Relaxed structures from a DFT study of these cases:
- a 2-atom Co cluster on Si(100)-(2×1), with one H on each dimer atom
- a single Co adatom on Si(100)-(2×1), with one H on each dimer atom
- a 3-atom Co cluster on Si(100)-(2×1), with one H on each dimer atom

They can include metastable forms and reference structures, such as a clean host or a free molecule. Learned potentials proposed many of the starting structures, and made any amorphous part.

A slab (Co3H24Si56, net moment 1 μB), relaxed in PBEsol with the first 32 atoms held:
83
Lattice="10.8715 0 0 0 10.8715 0 0 0 28.8" pbc="T T F"
H 0.804 0.807 2.006
H 6.238 0.805 2
H 1.911 1.913 2.006
H 7.349 1.916 2
H 3.522 3.525 2.006
H 8.956 3.523 2
H 4.629 4.631 2.006
H 10.066 4.633 2
H 0.802 6.241 2
H 6.24 6.243 2.006
H 7.347 7.349 2.006
H 1.913 7.351 2
H 3.52 8.959 2
H 8.958 8.961 2.006
H 4.631 10.069 2
H 10.064 10.067 2.006
Si -0.001 0.001 2.928
Si 5.434 0.001 2.928
Si 2.716 2.719 2.928
Si 8.152 2.719 2.928
Si -0.001 5.437 2.928
Si 5.434 5.437 2.928
Si 2.716 8.155 2.928
Si 8.152 8.155 2.928
Si 4.076 1.36 4.287
Si 9.511 1.36 4.287
Si 1.358 4.078 4.287
Si 6.793 4.078 4.287
Si 4.076 6.796 4.287
Si 9.511 6.796 4.287
Si 1.358 9.514 4.287
Si 6.793 9.514 4.287
Si 8.127 0.025 5.633
Si 5.461 2.686 5.624
Si 10.845 2.742 5.632
Si 0.011 8.133 5.631
Si 2.727 10.868 5.643
Si 2.731 5.438 5.655
Si 8.186 5.414 5.651
Si 5.397 8.181 5.656
Si 1.366 1.396 6.932
Si 4.165 4.09 6.944
Si 6.804 6.796 6.928
Si 9.51 9.526 6.905
Si 1.357 6.79 7.041
Si 6.772 1.343 7.062
Si 9.538 4.095 7.071
Si 4.067 9.555 7.09
Si 10.853 0.019 8.208
Si 2.739 2.779 8.227
Si 8.1 8.214 8.222
Si 5.588 5.355 8.299
Si 2.642 8.212 8.442
Si 5.399 0.044 8.532
Si 8.028 2.75 8.459
Si 10.839 5.556 8.494
Co 7.806 5.002 9.138
Co 9.972 3.608 9.308
Si 9.519 1.296 9.648
Si 4.089 6.806 9.615
Si 1.438 4.088 9.662
Si 9.293 6.869 9.696
Si 6.793 9.427 9.75
Si 1.178 9.583 9.733
Si 3.937 1.492 9.764
Si 6.81 3.519 10.359
Co 5.427 5.273 10.508
Si 2.071 0.573 10.887
Si 0.409 2.294 10.888
Si 8.585 10.414 10.944
Si 3.109 5.092 11.021
Si 10.223 8.665 10.951
Si 7.493 5.998 11.144
Si 5.809 7.678 11.055
Si 4.656 3.224 11.244
H 2.387 0.281 12.331
H 0.086 2.662 12.31
H 2.598 5.601 12.341
H 8.214 10.805 12.348
H 5.32 8.193 12.38
H 10.622 8.284 12.351
H 8.138 5.713 12.468
H 4.756 2.724 12.658

A slab (Co3H24Si56, net moment 1 μB), relaxed in rev-vdW-DF2 with the first 32 atoms held:
83
Lattice="10.8715 0 0 0 10.8715 0 0 0 28.8" pbc="T T F"
H 0.804 0.807 2.006
H 6.238 0.805 2
H 1.911 1.913 2.006
H 7.349 1.916 2
H 3.522 3.525 2.006
H 8.956 3.523 2
H 4.629 4.631 2.006
H 10.066 4.633 2
H 0.802 6.241 2
H 6.24 6.243 2.006
H 7.347 7.349 2.006
H 1.913 7.351 2
H 3.52 8.959 2
H 8.958 8.961 2.006
H 4.631 10.069 2
H 10.064 10.067 2.006
Si -0.001 0.001 2.928
Si 5.434 0.001 2.928
Si 2.716 2.719 2.928
Si 8.152 2.719 2.928
Si -0.001 5.437 2.928
Si 5.434 5.437 2.928
Si 2.716 8.155 2.928
Si 8.152 8.155 2.928
Si 4.076 1.36 4.287
Si 9.511 1.36 4.287
Si 1.358 4.078 4.287
Si 6.793 4.078 4.287
Si 4.076 6.796 4.287
Si 9.511 6.796 4.287
Si 1.358 9.514 4.287
Si 6.793 9.514 4.287
Si 8.13 0.022 5.648
Si 5.457 2.691 5.638
Si 10.847 2.74 5.643
Si 0.011 8.133 5.643
Si 2.737 5.434 5.673
Si 8.179 5.42 5.666
Si 5.396 8.181 5.665
Si 2.725 10.87 5.657
Si 9.507 9.52 6.934
Si 1.364 1.395 6.96
Si 4.175 4.092 6.986
Si 6.791 6.8 6.955
Si 6.769 1.346 7.081
Si 9.527 4.081 7.088
Si 1.357 6.787 7.063
Si 4.065 9.552 7.109
Si 10.856 0.008 8.245
Si 2.737 2.779 8.267
Si 8.095 8.21 8.261
Si 5.617 5.344 8.362
Si 8.018 2.733 8.508
Si 10.833 5.55 8.518
Si 2.655 8.195 8.475
Si 5.396 0.045 8.557
Co 9.994 3.567 9.335
Co 7.792 4.914 9.294
Si 9.519 1.273 9.704
Si 1.437 4.087 9.718
Si 4.092 6.787 9.685
Si 9.286 6.858 9.745
Si 3.932 1.483 9.812
Si 6.794 9.441 9.795
Si 1.188 9.567 9.777
Si 6.873 3.447 10.581
Co 5.445 5.242 10.594
Si 2.084 0.545 10.96
Si 0.416 2.277 10.964
Si 10.238 8.643 11.014
Si 8.588 10.404 11.021
Si 3.091 5.089 11.097
Si 5.793 7.711 11.119
Si 4.642 3.203 11.323
Si 7.487 6.035 11.252
H 2.417 0.237 12.395
H 0.079 2.66 12.376
H 2.574 5.605 12.41
H 5.291 8.227 12.435
H 10.648 8.248 12.406
H 8.209 10.803 12.42
H 8.144 5.806 12.579
H 4.676 2.691 12.734
